Relaxed structures: Ba3Hf on amorphous HfO2

The learned potential PET-MAD made the oxide and the electrode by melting and quenching. DFT then relaxed the atoms toward forces of 0.1 eV/Å.

A periodic stack of oxide and electrode (Ba17Hf48O84), relaxed in r2SCAN:
149
Lattice="10.5 0 0 0 10.5 0 0 0 27.4313" pbc="T T T"
O 7.314 9.311 0.083
O 4.554 9.368 0.088
O 9.39 0.371 0.446
Hf 1.051 0.599 0.401
O 5.65 3.868 0.427
O 9.325 7.581 0.351
O 7.21 5.966 0.548
O 2.988 7.338 0.735
Hf 4.698 5.792 0.815
Hf 0.89 7.352 1.104
O 5.111 1.13 1.292
Hf 3.847 2.892 1.348
Hf 7.498 7.772 1.317
Hf 7.632 3.979 1.47
O 1.847 3.488 1.791
O 2.417 10.183 1.783
Hf 3.979 8.957 2.004
O 5.541 7.412 2.102
O 7.231 2.183 2.188
O 0.499 1.047 2.343
O 9.439 3.369 2.311
O 4.266 4.665 2.435
O 0.52 5.996 2.603
Hf 9.038 1.315 2.808
O 0.253 8.485 2.792
O 3.935 2.18 3.217
O 7.2 4.968 3.2
O 8.122 7.494 3.162
O 7.559 10.378 3.193
Hf 5.836 1.24 3.382
Hf 0.61 4.025 3.355
O 2.858 7.984 3.381
O 4.721 9.992 3.517
Hf 1.275 10.057 3.526
Hf 6.392 6.726 4.166
Hf 9.928 7.01 4.161
O 9.98 0.07 4.509
O 5.991 2.986 4.499
O 8.408 2.044 4.621
Hf 4.013 3.764 4.562
O 2.217 4.798 4.579
O 9.666 5.059 4.631
O 0.591 2.637 4.775
O 4.713 5.8 4.843
Hf 2.846 6.764 4.908
Hf 7.795 3.986 5.085
O 6.25 8.481 5.184
Hf 7.884 9.843 5.168
O 2.392 10.08 5.176
O 6.059 0.555 5.486
O 0.978 7.127 5.479
O 9.024 8.207 5.551
Hf 4.388 9.663 5.604
O 7.214 5.896 5.77
O 3.545 2.178 5.909
Hf 9.907 1.676 6.097
O 3.72 7.888 6.3
Hf 5.545 2.473 6.651
O 9.047 3.395 6.803
O 8.683 0.15 6.864
Ba 0.989 4.54 7.03
Ba 0.618 9.162 7.034
Hf 5.538 5.289 7.087
O 0.887 1.574 7.506
O 4.183 10.35 7.514
Hf 2.966 1.422 7.696
Ba 8.131 7.402 7.897
Hf 7.66 3.678 8.413
Ba 3.706 7.863 8.979
Ba 6.645 0.207 9.213
Hf 4.753 3.484 9.45
Hf 6.453 5.765 10.118
Ba 0.063 1.424 10.429
Ba 10.053 5.574 11.197
Hf 7.089 3.245 11.289
Ba 4.244 1.074 12.578
Ba 4.418 5.284 12.905
Ba 7.693 8.622 13.308
Ba 8.426 3.219 14.705
Ba 1.051 0.409 17.487
Ba 7.388 0.218 18.005
Ba 8.409 6.934 18.542
Ba 4.078 4.042 18.903
Ba 3.732 8.989 19.634
O 1.319 8.076 19.938
Ba 9.464 3.009 20.047
O 1.417 0.396 20.089
O 8.641 8.806 20.23
O 3.873 2.298 20.63
O 3.555 6.153 20.624
Hf 0.009 9.412 20.759
Hf 1.559 6.474 21.129
Hf 6.915 9.125 21.293
Hf 2.358 1.391 21.609
Hf 5.626 1.642 21.55
O 0.981 2.865 21.591
Hf 5.332 6.279 21.582
O 5.97 4.34 21.732
O 7.651 2.264 21.905
O 10.498 7.536 22.04
O 5.052 8.3 22.032
O 9.315 4.381 22.296
O 2.345 9.848 22.444
O 10.135 0.095 22.505
O 1.775 5.222 22.892
O 8.093 9.009 22.946
O 6.215 0.16 22.966
Hf 7.491 4.139 23.036
O 7.274 6.381 22.984
O 4.017 1.444 23.116
Hf 4.327 9.841 23.208
Hf 8.165 0.737 23.277
Hf 0.393 3.619 23.34
Hf 9.165 7.332 23.493
O 4.635 6.102 23.563
O 1.576 1.663 23.711
Hf 0.974 10.145 24.024
O 6.947 2.529 24.23
O 9.488 2.445 24.285
Hf 2.991 5.352 24.46
O 9.712 5.617 24.607
Hf 6.154 6.922 24.739
O 10.282 8.607 24.692
O 5.056 8.671 24.796
O 4.221 3.671 24.919
Hf 3.138 1.943 25.048
O 2.869 10.068 25.032
O 6.907 4.987 25.142
O 1.666 3.801 25.178
O 8.24 0.164 25.287
O 2.353 6.981 25.277
O 8.008 7.53 25.468
O 0.259 0.438 25.79
O 4.964 1.329 25.771
Hf 6.021 3.249 25.805
Hf 3.505 8.321 26.139
Hf 9.109 1.914 26.219
Hf 8.932 5.837 26.398
O 4.933 6.68 26.373
Hf 9.316 9.308 26.438
O 7.192 1.942 26.947
O 8.637 3.96 27.013
Hf 5.988 0.325 27.152
O 2.67 1.923 27.151
O 0.183 2.455 27.319
Hf 1.385 4.004 27.256
O 0.38 5.724 27.276
O 0.896 9.051 27.34
O 3.28 4.636 27.366

A periodic stack of oxide and electrode (Ba17Hf48O84), relaxed in r2SCAN:
149
Lattice="10.5 0 0 0 10.5 0 0 0 25.9573" pbc="T T T"
Hf 5.657 1.481 0.026
Hf 3.267 9.2 0.178
Hf 8.336 9.337 0.211
Hf 5.536 6.6 0.302
O 1.344 5.539 0.531
O 9.686 7.773 0.472
O 2.103 0.538 0.669
O 1.633 8.167 0.876
O 4.106 5.397 1.061
O 7.152 0.464 1.296
O 6.863 8.3 1.327
O 4.585 0.017 1.383
O 2.414 3.345 1.453
O 9.535 4.649 1.494
O 6.996 5.301 1.508
O 10.239 2.096 1.57
O 4.904 2.488 1.623
O 4.291 8.004 1.652
O 9.483 9.801 1.946
Hf 3.228 1.397 2.309
Hf 0.996 4.61 2.303
Hf 0.168 8.172 2.37
Hf 8.73 1.175 2.483
Hf 4.233 4.144 2.641
Hf 5.951 9.574 2.562
Hf 8.236 4.939 3.039
O 1.491 6.469 3.147
O 9.275 6.78 3.166
O 1.958 9.165 3.243
O 7.871 2.894 3.393
Hf 3.4 7.61 3.436
O 4.66 5.968 3.734
O 2.471 4.238 3.85
O 7.299 0.096 3.915
O 4.025 0.74 4.009
O 10.257 4.194 4.023
O 9.843 0.869 4.124
O 5.354 3.546 4.247
O 4.919 8.836 4.188
O 1.709 1.669 4.418
O 10.191 8.806 4.519
O 7.515 5.785 4.83
Hf 1.245 10.18 4.882
Hf 3.491 2.643 5.108
Hf 6.767 2.388 5.208
Hf 10.442 2.588 5.229
Hf 9.133 7.149 5.176
Hf 1.769 5.359 5.446
O 2.831 7.089 5.375
Hf 5.533 5.343 5.516
Hf 8.635 10.425 5.639
Hf 4.832 0.035 5.815
O 8.673 2.147 6.107
O 3.675 4.51 6.087
O 0.019 6.211 6.151
O 8.184 8.544 6.231
O 2.625 9.579 6.183
O 0.079 0.339 6.449
O 6.747 0.553 6.463
O 1.137 3.591 6.464
O 6.301 3.732 6.622
O 3.719 1.444 6.76
O 5.166 6.672 7.011
Hf 3.547 7.911 7.036
Ba 1.93 0.587 8.381
Ba 6.938 8.279 8.389
Ba 4.233 4.548 8.612
Ba 0.296 5.241 8.627
Ba 7.497 2.038 8.662
Ba 10.057 8.666 11.323
Ba 4.687 8.377 11.429
Hf 7.391 0.164 12.352
Ba 4.118 2.026 12.511
Ba 7.498 4.68 13.415
Ba 1.942 5.602 13.608
Hf 7.716 8.395 13.944
Ba 10.41 0.832 14.228
Hf 2.902 9.101 14.243
Hf 5.676 10.171 14.544
Hf 5.025 7.415 14.732
Ba 3.415 0.849 17.294
Ba 2.581 7.503 17.557
Ba 7.985 7.628 17.694
Ba 8.089 1.217 17.781
Ba 5.361 4.364 17.897
Ba 0.543 3.935 18.115
O 10.492 8.187 18.682
O 1.274 1.451 19.045
O 2.831 9.512 19.192
O 8.932 5.723 19.382
Hf 0.858 9.842 19.545
O 3.074 3.675 19.57
O 1.472 5.905 19.551
O 9.277 2.963 19.705
O 9.408 0.025 19.871
O 7.036 0.95 20.003
O 4.231 1.053 20.018
O 6.184 8.654 20.098
O 6.516 3.622 20.196
Hf 10.395 6.919 20.291
Hf 3.226 5.539 20.482
Hf 2.502 2.083 20.566
O 3.827 7.457 20.712
Hf 8.263 4.427 20.774
Hf 4.263 9.486 20.8
Hf 7.672 9.75 21.013
Hf 9.905 1.67 21.105
Hf 5.762 1.943 21.129
O 1.02 8.443 21.104
O 8.776 7.976 21.195
O 1.082 0.47 21.348
Hf 5.814 7.004 21.336
O 1.029 3.032 21.756
O 4.694 5.225 21.918
O 9.924 5.598 21.902
O 5.866 0.01 22.048
O 3.834 2.39 22.169
O 7.216 5.644 22.249
O 8.998 3.133 22.348
O 8.732 0.539 22.396
O 3.242 10.108 22.437
Hf 1.336 9.392 22.897
O 6.504 2.693 22.956
Hf 8.522 7.153 23.08
Hf 0.221 4.247 23.278
Hf 5.602 4.495 23.554
O 10.306 8.134 23.614
Hf 5.93 9.172 23.679
Hf 3.135 1.505 23.791
O 1.277 0.581 24.013
Hf 8.191 1.77 23.954
O 1.619 5.499 24.019
O 9.473 5.688 24.51
O 2.235 8.433 24.459
O 4.326 5.628 24.633
O 7.629 8.274 24.56
O 6.873 0.322 24.657
O 1.786 2.935 24.656
O 4.43 2.968 24.819
O 9.69 3.096 24.791
O 4.284 0.282 24.853
O 6.799 5.538 24.902
Hf 0.746 7.125 25.204
O 4.894 8.218 25.165
O 9.372 0.483 25.306
Hf 2.858 4.54 25.487
O 7.232 2.834 25.59
Hf 0.531 1.561 25.766
Hf 8.351 4.557 25.825
